Relaxed point defects in PbS2 (I4/mcm)

Each is one defect in a periodic cell, named by the atoms that it adds and removes. Nearby atoms may have rearranged, and its site needn't be the most stable one. Unless it was free, the lattice is the bulk crystal's, which may come from another functional.

One interstitial Co atom (CoPb16S32, charge +3, atomic moments summing to 1.8 μB), loosely relaxed in r2SCAN:
49
Lattice="6.1527 6.1527 -7.552 6.1527 6.1527 7.552 6.1527 -6.1527 -7.552" pbc="T T T"
Pb 12.348 0.079 -13.209
S 9.925 1.003 -11.306
S 12.925 2.403 -11.328
Pb 9.19 -3.05 -9.391
Pb 15.326 3.093 -9.428
Pb 9.204 3.091 -8.724
S 6.87 -2.29 -7.558
S 16.178 5.461 -7.591
S 10.023 -0.69 -7.54
S 11.656 2.323 -7.51
S 6.802 3.861 -7.472
S 13.016 3.866 -7.538
S 10.008 5.519 -7.46
S 8.46 0.658 -7.434
Pb 6.06 -0.011 -5.662
Pb 12.22 -0.007 -5.651
Pb 12.349 6.158 -5.645
Pb 9.284 3.082 -5.459
Co 3.08 -3.065 -3.776
S 5.244 -2.362 -3.766
S 8.504 -0.81 -3.794
S 3.74 0.572 -3.779
S 9.932 0.688 -3.756
S 6.864 2.378 -3.799
S 13.116 2.376 -3.783
S 5.356 3.801 -3.77
S 11.604 3.796 -3.755
S 8.538 5.494 -3.797
S 14.73 5.602 -3.774
S 9.974 6.983 -3.759
S 13.223 8.534 -3.787
Pb 9.155 3.09 -2.093
Pb 6.107 0 -1.908
Pb 6.261 6.205 -1.901
Pb 12.397 6.169 -1.892
S 8.457 0.652 -0.099
S 11.667 2.315 -0.077
S 10.006 5.511 -0.115
S 2.296 0.719 0.035
S 5.452 2.31 -0.02
S 6.814 3.852 -0.048
S 8.452 6.869 -0.01
S 11.598 8.468 0.009
Pb 9.245 3.075 1.173
Pb 9.31 9.241 1.842
Pb 3.18 3.091 1.879
S 5.548 3.775 3.775
S 8.543 5.173 3.754
Pb 6.136 6.117 5.658

One interstitial Co atom (CoPb16S32, charge +1, atomic moments summing to 1.9 μB), relaxed in r2SCAN:
49
Lattice="6.1527 6.1527 -7.552 6.1527 6.1527 7.552 6.1527 -6.1527 -7.552" pbc="T T T"
Pb 12.255 0.007 -13.202
S 9.961 0.696 -11.381
S 12.974 2.321 -11.263
Pb 9.177 -3.104 -9.452
Pb 8.889 2.66 -9.386
S 9.954 5.456 -7.866
S 6.896 3.78 -7.598
S 6.879 -2.331 -7.519
S 9.985 -0.783 -7.47
S 11.578 2.351 -7.495
S 13.049 3.803 -7.481
S 16.131 5.415 -7.461
S 8.526 0.665 -7.38
Pb 12.216 0.049 -5.686
Pb 6.144 0.057 -5.7
Pb 15.399 3.161 -5.705
Pb 12.289 6.125 -5.699
Pb 9.317 3.051 -5.648
S 5.537 -2.175 -3.855
S 8.512 -0.68 -3.906
S 9.985 0.773 -3.852
S 14.605 5.427 -3.871
S 6.873 2.362 -3.837
S 5.43 3.838 -3.78
S 12.976 8.466 -3.849
S 3.789 0.73 -3.727
S 13.016 2.345 -3.737
S 11.574 3.83 -3.739
S 8.483 5.436 -3.706
S 9.975 6.869 -3.68
Co 4.121 -1.225 -2.465
Pb 12.336 0.064 -1.851
Pb 9.182 3.169 -1.855
Pb 6.221 6.149 -1.862
Pb 12.226 6.062 -1.882
Pb 9.209 9.165 -1.911
Pb 6.546 0.151 -1.828
S 2.325 0.762 -0.088
S 9.941 5.421 -0.066
S 8.505 6.909 -0.059
S 5.444 2.338 -0.042
S 11.546 2.381 0.03
S 6.912 3.8 0.033
S 11.54 8.51 -0.039
S 8.577 0.773 0.203
Pb 3.145 3.072 1.878
Pb 9.267 3.088 1.935
S 5.396 3.806 3.771
S 8.395 5.486 3.832

One interstitial Co atom (CoPb16S32, charge +2, atomic moments summing to 1 μB), loosely relaxed in r2SCAN:
49
Lattice="6.1527 6.1527 -7.552 6.1527 6.1527 7.552 6.1527 -6.1527 -7.552" pbc="T T T"
Pb 12.336 0.082 -13.211
S 9.93 1.009 -11.307
S 12.928 2.417 -11.327
Pb 9.184 -3.062 -9.392
Pb 15.328 3.098 -9.42
Pb 9.19 3.08 -8.713
S 6.878 -2.277 -7.558
S 16.181 5.473 -7.6
S 10.03 -0.688 -7.529
S 11.694 2.297 -7.494
S 6.756 3.889 -7.45
S 13.022 3.878 -7.527
S 8.443 0.632 -7.408
S 10.031 5.532 -7.447
Pb 6.038 -0.016 -5.663
Pb 12.218 -0.014 -5.649
Pb 12.352 6.177 -5.649
Pb 9.307 3.088 -5.472
Co 3.081 -3.065 -3.776
S 5.233 -2.358 -3.766
S 8.512 -0.819 -3.797
S 3.727 0.588 -3.772
S 9.919 0.702 -3.751
S 6.876 2.387 -3.801
S 13.12 2.385 -3.79
S 5.35 3.793 -3.763
S 11.592 3.79 -3.753
S 8.55 5.477 -3.801
S 14.742 5.585 -3.781
S 9.963 6.993 -3.755
S 13.235 8.533 -3.787
Pb 9.141 3.082 -2.08
Pb 6.112 -0.013 -1.904
Pb 6.257 6.204 -1.902
Pb 12.426 6.182 -1.889
S 8.436 0.64 -0.11
S 11.715 2.287 -0.101
S 6.777 3.879 -0.062
S 10.024 5.539 -0.141
S 2.291 0.705 0.045
S 5.447 2.299 -0.029
S 8.442 6.866 -0.022
S 11.591 8.455 0.007
Pb 9.267 3.087 1.16
Pb 9.306 9.248 1.842
Pb 3.169 3.086 1.87
S 5.542 3.76 3.773
S 8.538 5.166 3.754
Pb 6.141 6.108 5.661

One interstitial Co atom (CoPb16S32, charge +4, atomic moments summing to 2.5 μB), loosely relaxed in r2SCAN:
49
Lattice="6.1527 6.1527 -7.552 6.1527 6.1527 7.552 6.1527 -6.1527 -7.552" pbc="T T T"
Pb 12.343 0.041 -13.214
S 9.918 0.987 -11.308
S 12.879 2.406 -11.323
Pb 9.191 -3.049 -9.399
Pb 15.328 3.098 -9.414
Pb 9.202 3.093 -8.7
S 6.881 -2.297 -7.568
S 16.174 5.46 -7.606
S 10.019 -0.693 -7.523
S 11.66 2.32 -7.504
S 6.794 3.861 -7.464
S 13.021 3.859 -7.527
S 10.013 5.527 -7.46
S 8.458 0.653 -7.44
Pb 6.103 0.044 -5.67
Pb 12.227 0.015 -5.657
Pb 12.314 6.125 -5.655
Pb 9.295 3.082 -5.457
Co 3.082 -3.065 -3.777
S 5.203 -2.389 -3.773
S 8.505 -0.807 -3.795
S 3.755 0.566 -3.777
S 9.941 0.68 -3.756
S 6.854 2.369 -3.796
S 13.12 2.38 -3.78
S 5.351 3.795 -3.772
S 11.615 3.803 -3.757
S 8.528 5.498 -3.797
S 14.715 5.609 -3.776
S 9.967 6.982 -3.757
S 13.267 8.564 -3.78
Pb 9.156 3.091 -2.095
Pb 6.153 0.043 -1.897
Pb 12.284 -0.01 -1.889
Pb 12.365 6.125 -1.885
Pb 6.247 6.171 -1.893
S 8.456 0.648 -0.097
S 11.675 2.316 -0.087
S 6.811 3.856 -0.052
S 10.012 5.521 -0.11
S 5.45 2.318 -0.03
S 8.455 6.872 -0.026
S 11.588 8.475 0.018
S 2.299 0.719 0.051
Pb 9.259 3.079 1.147
Pb 9.293 9.235 1.849
Pb 3.16 3.081 1.862
S 5.592 3.77 3.77
S 8.551 5.188 3.754
